Relaxed structures from a DFT study of these cases:
- triethylaluminium adsorbed on a full inhibitor layer of (dimethylamino)trimethylsilane (bound by SiMe3(NMe2) + H* → SiC3H9* + C2H7N; 0.7 per nm²) on methylated amorphous SiO2 (a model of SiOCH), with 2.8 Si-CH3 and 1.4 OH per nm²
- the reaction O-H* + AlEt3 → O-AlEt2* + C2H6 (AlEt3 = triethylaluminium) at a full inhibitor layer of (dimethylamino)trimethylsilane (bound by SiMe3(NMe2) + H* → SiC3H9* + C2H7N; 0.7 per nm²) on methylated amorphous SiO2 (a model of SiOCH), with 2.8 Si-CH3 and 1.4 OH per nm²
- the reaction O-[C3H9Si]* + AlEt3 → O-AlEt2* + [C3H9Si]Et (AlEt3 = triethylaluminium) at a full inhibitor layer of (dimethylamino)trimethylsilane (bound by SiMe3(NMe2) + H* → SiC3H9* + C2H7N; 0.7 per nm²) on methylated amorphous SiO2 (a model of SiOCH), with 2.8 Si-CH3 and 1.4 OH per nm²

They can include metastable forms and reference structures, such as a clean host or a free molecule. Learned potentials proposed many of the starting structures, and made any amorphous part.

A slab (C7H28O56Si30), relaxed in r2SCAN+rVV10 with the first 34 atoms held:
121
Lattice="12.0481 0 0 -0.1842 12.0409 0 0 0 27.5" pbc="T T F"
H 6.495 8.504 6
H 1.397 2.37 6.221
H 5.891 4.253 6.189
H 11.44 11.547 6.235
O 0.269 11.591 6.618
O 0.771 2.226 6.933
O 8.161 3.645 7.092
H 10.633 4.226 7.212
Si 6.606 3.958 7.436
Si 6.571 8.685 7.449
Si 0.771 0.764 7.654
O 7.192 10.182 7.743
H 2.94 4.14 7.884
Si 9.444 3.98 8.027
O 5.941 2.668 8.148
O 7.549 7.546 8.092
O 5.076 8.57 8.086
O 2.237 0.405 8.21
O 6.488 5.182 8.481
O 9.145 0.083 8.704
O 11.695 0.874 8.784
O 9.067 5.368 8.81
O 3.884 10.753 8.875
O 9.703 2.679 8.951
Si 7.654 6.183 8.968
Si 7.948 10.878 9
Si 3.326 0.06 9.347
Si 10.2 1.178 9.301
Si 4.285 9.267 9.312
O 8.806 9.659 9.647
O 2.968 8.441 9.835
O 6.863 11.426 10.101
O 5.329 9.28 10.562
O 2.308 11.819 10.685
Si 3.016 4.299 9.331
O 3.014 5.894 9.466
O 4.473 1.164 9.663
Si 5.368 2.515 9.67
O 4.384 3.746 9.99
O 1.803 3.602 10.154
O 7.304 6.465 10.515
Si 2.849 7.023 10.579
O 6.538 2.631 10.808
O 10.324 1.086 10.904
Si 9.201 9.483 11.214
O 1.408 6.789 11.289
O 11.728 3.257 11.541
O 10.677 10.034 11.482
O 4.135 7.032 11.582
Si 1.298 3.315 11.668
O 9.02 7.969 11.719
Si 7.09 11.467 11.715
Si 10.47 2.327 11.933
O 9.044 3.152 11.877
Si 7.675 7.092 11.95
Si 4.97 8.4 11.917
Si 7.579 2.413 12.037
Si 2.004 0.296 12.13
O 7.931 0.848 12.058
O 8.172 10.35 12.098
O 1.971 1.93 12.215
O 0.313 11.839 12.332
O 6.41 7.965 12.516
O 1.68 4.573 12.65
O 5.861 11.269 12.746
Si 1.154 6.121 12.753
Si 11.432 10.612 12.786
O 3.98 9.247 12.869
O 8 5.959 13.029
O 0.282 9.362 13.277
O 2.735 11.613 13.256
O 10.773 1.815 13.422
O 11.692 6.132 13.353
O 7.069 2.759 13.538
H 9.217 3.889 13.741
O 1.927 7.17 13.741
O 10.41 11.242 13.891
Si 3.355 10.279 13.954
Si 1.132 8.481 14.339
Si 5.96 11.25 14.413
Si 10.326 0.702 14.513
O 9.174 4.284 14.623
Si 8.496 5.772 14.57
H 7.075 9.121 14.668
O 8.769 1.003 14.812
H 8.273 10.402 14.771
O 6.22 0.731 14.933
Si 7.38 1.862 14.905
Si 11.29 6.495 14.929
O 9.699 6.817 14.948
O 2.264 9.497 14.876
O 4.523 10.721 14.951
C 7.261 10.124 15.053
H 2.268 1.026 15.314
H 6.228 5.448 15.424
O 0.052 7.866 15.374
H 1.576 2.631 15.554
C 7.091 6.046 15.719
H 6.799 7.097 15.683
H 11.413 4.188 15.76
O 11.166 0.876 15.851
C 1.845 1.701 16.061
H 0.862 5.089 16.087
C 11.819 5.151 16.066
H 7.193 10.091 16.143
C 7.249 2.764 16.496
H 6.321 3.333 16.557
H 8.09 3.424 16.685
H 0.835 10.609 16.656
H 2.639 1.929 16.776
H 7.346 5.809 16.752
Si 0.376 0.943 16.919
H 11.484 5.364 17.084
H 7.218 2.004 17.28
C 0.568 11.258 17.491
H 11.623 3.005 18.034
H 11.76 10.814 18.004
H 1.413 11.255 18.184
C 11.856 1.987 18.35
H 10.958 1.562 18.804
H 0.577 2.045 19.124

A slab (AlC13H43O56Si30), relaxed in r2SCAN+rVV10 with the first 34 atoms held:
143
Lattice="12.0481 0 0 -0.1842 12.0409 0 0 0 27.5" pbc="T T F"
H 6.495 8.504 6
H 1.397 2.37 6.221
H 5.891 4.253 6.189
H 11.44 11.547 6.235
O 0.269 11.591 6.618
O 0.771 2.226 6.933
O 8.161 3.645 7.092
H 10.633 4.226 7.212
Si 6.606 3.958 7.436
Si 6.571 8.685 7.449
Si 0.771 0.764 7.654
O 7.192 10.182 7.743
H 2.94 4.14 7.884
Si 9.444 3.98 8.027
O 5.941 2.668 8.148
O 7.549 7.546 8.092
O 5.076 8.57 8.086
O 2.237 0.405 8.21
O 6.488 5.182 8.481
O 9.145 0.083 8.704
O 11.695 0.874 8.784
O 9.067 5.368 8.81
O 3.884 10.753 8.875
O 9.703 2.679 8.951
Si 7.654 6.183 8.968
Si 7.948 10.878 9
Si 3.326 0.06 9.347
Si 10.2 1.178 9.301
Si 4.285 9.267 9.312
O 8.806 9.659 9.647
O 2.968 8.441 9.835
O 6.863 11.426 10.101
O 5.329 9.28 10.562
O 2.308 11.819 10.685
Si 3.014 4.296 9.33
O 3.015 5.891 9.464
O 4.474 1.163 9.664
Si 5.366 2.515 9.666
O 4.382 3.743 9.991
O 1.801 3.596 10.151
O 7.308 6.464 10.517
Si 2.851 7.021 10.575
O 6.549 2.64 10.786
O 10.329 1.09 10.906
Si 9.203 9.485 11.213
O 1.407 6.785 11.281
O 10.682 10.028 11.482
O 11.735 3.254 11.557
O 4.136 7.031 11.581
Si 1.307 3.311 11.67
O 9.022 7.972 11.719
Si 7.092 11.47 11.714
Si 10.478 2.323 11.946
O 9.051 3.151 11.889
Si 4.972 8.397 11.916
O 7.928 0.854 12.044
Si 7.579 2.419 12.02
Si 7.679 7.094 11.951
Si 2.005 0.29 12.133
O 8.174 10.354 12.097
O 1.974 1.923 12.216
O 0.317 11.826 12.341
O 6.411 7.964 12.518
O 1.703 4.571 12.642
Si 1.167 6.115 12.746
O 5.863 11.276 12.747
Si 11.424 10.608 12.794
O 3.986 9.245 12.872
O 8.012 5.971 13.037
O 0.252 9.353 13.315
O 2.738 11.608 13.258
O 10.779 1.813 13.439
O 11.71 6.11 13.357
O 7.031 2.772 13.505
H 9.214 3.894 13.72
O 1.94 7.175 13.722
O 10.384 11.247 13.875
Si 3.353 10.273 13.954
Si 1.135 8.467 14.347
Si 5.95 11.266 14.412
Si 10.289 0.701 14.514
O 9.168 4.271 14.609
Si 8.515 5.771 14.575
H 8.259 10.395 14.7
O 8.715 1.003 14.756
H 7.032 9.137 14.76
O 6.179 0.751 14.93
Si 7.343 1.882 14.871
Si 11.322 6.449 14.941
O 2.267 9.488 14.88
O 9.734 6.792 14.968
O 4.52 10.721 14.955
H 3.679 1.563 15.148
C 7.263 10.16 15.064
H 2.054 2.247 15.3
H 6.239 5.503 15.436
O 0.092 7.812 15.395
H 3.462 3.215 15.73
C 7.122 6.071 15.733
H 6.863 7.131 15.707
C 3.045 2.204 15.764
H 11.432 4.126 15.751
O 11.053 0.837 15.906
H 0.899 5.005 16.037
C 11.856 5.084 16.052
H 7.262 10.2 16.157
C 7.234 2.806 16.447
H 10.025 9.849 16.384
H 6.32 3.401 16.492
H 8.092 3.445 16.628
H 7.374 5.818 16.763
H 2.495 11.286 16.784
H 0.948 12.016 16.953
H 11.559 5.289 17.083
H 7.172 2.063 17.244
H 11.548 9.636 17.161
C 10.562 10.093 17.309
Al 10.794 12.031 17.411
Si 2.911 1.571 17.518
C 1.916 11.909 17.475
H 5.22 0.694 17.743
H 10.555 3.002 18.029
H 0.908 2.938 18.082
C 4.585 1.361 18.331
H 5.102 2.317 18.435
H 9.795 8.347 18.389
C 1.898 2.789 18.518
H 2.397 3.762 18.531
C 9.87 9.432 18.508
H 8.853 9.809 18.649
H 9.069 2.321 18.658
H 1.278 10.221 18.716
C 1.787 11.183 18.815
C 10.135 2.435 18.864
C 10.82 1.072 19.032
H 2.776 10.981 19.23
H 4.479 0.936 19.332
H 11.825 1.222 19.44
H 10.408 9.619 19.44
H 1.767 2.476 19.557
H 1.242 11.771 19.557
H 10.298 0.481 19.794
H 10.224 3.056 19.76

A slab (AlC8H29O56Si29), relaxed in r2SCAN+rVV10 with the first 34 atoms held:
123
Lattice="12.0481 0 0 -0.1842 12.0409 0 0 0 27.5" pbc="T T F"
H 6.495 8.504 6
H 1.397 2.37 6.221
H 5.891 4.253 6.189
H 11.44 11.547 6.235
O 0.269 11.591 6.618
O 0.771 2.226 6.933
O 8.161 3.645 7.092
H 10.633 4.226 7.212
Si 6.606 3.958 7.436
Si 6.571 8.685 7.449
Si 0.771 0.764 7.654
O 7.192 10.182 7.743
H 2.94 4.14 7.884
Si 9.444 3.98 8.027
O 5.941 2.668 8.148
O 7.549 7.546 8.092
O 5.076 8.57 8.086
O 2.237 0.405 8.21
O 6.488 5.182 8.481
O 9.145 0.083 8.704
O 11.695 0.874 8.784
O 9.067 5.368 8.81
O 3.884 10.753 8.875
O 9.703 2.679 8.951
Si 7.654 6.183 8.968
Si 7.948 10.878 9
Si 3.326 0.06 9.347
Si 10.2 1.178 9.301
Si 4.285 9.267 9.312
O 8.806 9.659 9.647
O 2.968 8.441 9.835
O 6.863 11.426 10.101
O 5.329 9.28 10.562
O 2.308 11.819 10.685
Si 3.02 4.298 9.331
O 3.021 5.893 9.467
O 4.473 1.163 9.662
Si 5.369 2.512 9.671
O 4.388 3.744 9.991
O 1.807 3.603 10.152
O 7.306 6.462 10.517
Si 2.851 7.023 10.578
O 6.535 2.618 10.816
O 10.326 1.088 10.903
Si 9.202 9.478 11.21
O 1.406 6.789 11.282
O 11.727 3.266 11.533
O 10.684 10.023 11.465
O 4.132 7.036 11.586
Si 1.297 3.32 11.666
O 9.02 7.965 11.719
Si 7.095 11.465 11.715
Si 10.467 2.337 11.924
O 9.039 3.157 11.862
Si 4.968 8.403 11.919
Si 7.582 2.408 12.041
Si 7.674 7.091 11.953
Si 2.002 0.298 12.129
O 7.939 0.842 12.07
O 8.176 10.346 12.095
O 1.964 1.931 12.213
O 0.313 11.834 12.333
O 6.407 7.964 12.517
O 1.686 4.577 12.646
Si 1.158 6.125 12.748
O 5.865 11.264 12.745
Si 11.421 10.611 12.773
O 3.975 9.251 12.872
O 8.005 5.967 13.04
O 0.261 9.365 13.296
O 2.731 11.623 13.262
O 10.762 1.829 13.411
O 11.7 6.131 13.355
O 7.09 2.753 13.548
O 1.932 7.183 13.73
H 9.211 3.884 13.761
O 10.382 11.245 13.857
Si 3.355 10.288 13.956
Si 1.131 8.482 14.341
Si 5.971 11.243 14.411
Si 10.356 0.709 14.511
O 9.167 4.283 14.639
Si 8.503 5.777 14.582
H 7.087 9.11 14.672
H 8.28 10.4 14.742
O 6.255 0.719 14.937
O 8.813 1.033 14.876
Si 7.403 1.863 14.921
Si 11.307 6.476 14.937
O 2.251 9.517 14.882
O 9.717 6.807 14.966
C 7.275 10.118 15.045
O 4.529 10.724 14.95
H 2.463 1.659 15.091
H 6.227 5.492 15.434
O 0.07 7.848 15.383
C 7.103 6.069 15.733
H 6.833 7.127 15.706
O 11.314 0.827 15.776
H 11.423 4.165 15.781
H 0.901 5.043 16.003
C 11.86 5.125 16.054
H 7.227 10.098 16.137
C 2.563 1.853 16.161
H 3.604 2.14 16.335
H 1.936 2.719 16.385
C 7.221 2.78 16.5
H 6.308 3.375 16.51
H 8.07 3.421 16.719
H 7.353 5.818 16.764
H 11.017 9.783 16.803
H 2.661 11.839 16.802
Al 0.168 11.987 16.771
C 2.16 0.634 17
H 11.597 5.35 17.09
H 7.132 2.03 17.29
C 11.49 10.378 17.595
H 1.256 9.17 17.744
H 2.308 0.846 18.068
H 10.656 10.681 18.243
C 0.436 9.512 18.379
H -0.037 8.62 18.799
H 0.884 10.062 19.21

A molecule (C5H14Si), relaxed in r2SCAN+rVV10:
20
C5H14Si
Si 0.117 0.396 -0.269
C 1.822 0.371 0.509
H 2.287 1.358 0.468
H 1.778 0.074 1.559
H 2.485 -0.328 -0.006
C 0.239 1.026 -2.028
H 0.634 2.044 -2.059
H -0.739 1.036 -2.516
H 0.902 0.399 -2.629
C -1 1.527 0.723
H -1.094 1.195 1.759
H -2.004 1.566 0.294
H -0.61 2.548 0.742
C -0.641 -2.024 1.086
C -0.599 -1.343 -0.284
H 0.362 -2.144 1.499
H -1.219 -1.441 1.807
H -1.094 -3.016 1.035
H -1.609 -1.293 -0.708
H -0.016 -1.951 -0.985
